Relaxed surfaces of Ga3InTe4 (P3)

Miller indices refer to the conventional cell with roughly a = 10.9 Å, c = 17.7 Å. A slab's termination, or an adsorbate's site, needn't be the most stable one. Unless it was free, the lattice is the bulk crystal's, which may come from another functional.

A (0001) slab (21 Ga, 7 In and 28 Te atoms), relaxed in r2SCAN+rVV10 with the first 28 atoms held:
56
Lattice="10.9014 0 0 -5.4507 9.4409 0 0 0 28.867" pbc="T T F"
Ga 0 0 11.088
In 3.934 1.405 11.112
In 7.718 2.705 11.112
Ga 0.747 4.083 11.113
In 4.7 5.331 11.112
Ga -2.289 6.753 11.113
Ga 1.541 8.047 11.113
Te 8.596 0.323 12.362
Te 1.432 1.835 12.362
Te -1.514 4.569 12.42
Te 2.251 5.846 12.42
Te 6.324 7.283 12.362
Te -0.737 8.467 12.42
Te 5.451 3.147 12.738
Te 0 6.294 16.176
Te 0.832 2.359 16.304
Te -3.824 7.541 16.304
Te 2.992 8.982 16.304
Te 4.649 0.939 16.379
Te 7.764 3.557 16.379
Te 3.939 4.946 16.379
Ga -0.771 4.111 17.499
Ga 2.276 6.718 17.499
Ga -1.505 8.053 17.499
In 0 0 17.651
Ga 6.979 1.329 17.654
Ga 3.112 2.732 17.654
Ga 6.261 5.38 17.654
Te 5.451 3.147 7.183
Te 8.565 0.421 7.403
Te 1.533 1.813 7.403
Te -1.544 4.516 7.394
Te 2.312 5.846 7.394
Te 6.254 7.207 7.403
Te -0.768 8.52 7.394
Ga 3.933 1.391 8.517
Ga 7.73 2.711 8.517
Ga 4.689 5.339 8.517
Ga 0 0 8.66
Ga 0.773 4.054 8.674
Ga -2.326 6.744 8.674
Ga 1.553 8.083 8.674
Ga 7.002 1.371 20.095
Ga 3.137 2.692 20.095
In -0.731 4.076 20.096
Ga 6.213 5.378 20.095
In 2.287 6.77 20.096
In -1.556 8.036 20.096
Ga 0 0 20.241
Te 4.707 0.977 21.374
Te 0.899 2.183 21.445
Te 7.702 3.588 21.374
Te 3.943 4.877 21.374
Te -4.009 7.571 21.445
Te 3.111 9.128 21.445
Te 0 6.294 21.681

A (0001) slab (21 Ga, 7 In and 28 Te atoms), relaxed in r2SCAN+rVV10 with the first 28 atoms held:
56
Lattice="10.9014 0 0 -5.4507 9.4409 0 0 0 28.8733" pbc="T T F"
Ga 6.995 1.373 11.092
Ga 3.142 2.696 11.092
In -0.741 4.088 11.088
Ga 6.215 5.372 11.092
In 2.281 6.755 11.088
In -1.539 8.039 11.088
Ga 0 0 11.226
Te 4.703 0.978 12.385
Te 0.887 2.192 12.421
Te 7.703 3.584 12.385
Te 3.946 4.879 12.385
Te -3.996 7.577 12.421
Te 3.109 9.113 12.421
Te 0 6.294 12.691
Te 5.451 3.147 16.135
Te -1.542 4.514 16.343
Te 2.312 5.848 16.343
Te -0.77 8.519 16.343
Te 8.565 0.435 16.389
Te 1.545 1.806 16.389
Te 6.242 7.2 16.389
Ga 3.95 1.388 17.483
Ga 7.725 2.727 17.483
Ga 4.678 5.326 17.483
Ga 0 0 17.634
Ga 0.773 4.06 17.635
Ga -2.321 6.741 17.635
Ga 1.548 8.08 17.635
Te 0 6.294 7.181
Te 0.843 2.348 7.28
Te -3.839 7.537 7.28
Te 2.996 8.997 7.28
Te 4.652 0.938 7.387
Te 7.764 3.56 7.387
Te 3.937 4.944 7.387
Ga -0.76 4.098 8.49
Ga 2.282 6.734 8.49
Ga -1.522 8.05 8.49
In 0 0 8.642
Ga 6.985 1.327 8.65
Ga 3.107 2.728 8.65
Ga 6.26 5.386 8.65
Ga 0 0 20.066
In 3.916 1.408 20.078
In 7.724 2.687 20.078
Ga 0.747 4.076 20.074
In 4.712 5.345 20.078
Ga -2.295 6.756 20.074
Ga 1.548 8.05 20.074
Te 8.594 0.308 21.35
Te 1.42 1.844 21.35
Te 6.338 7.289 21.35
Te -1.516 4.571 21.365
Te 2.251 5.843 21.365
Te -0.735 8.469 21.365
Te 5.451 3.147 21.686
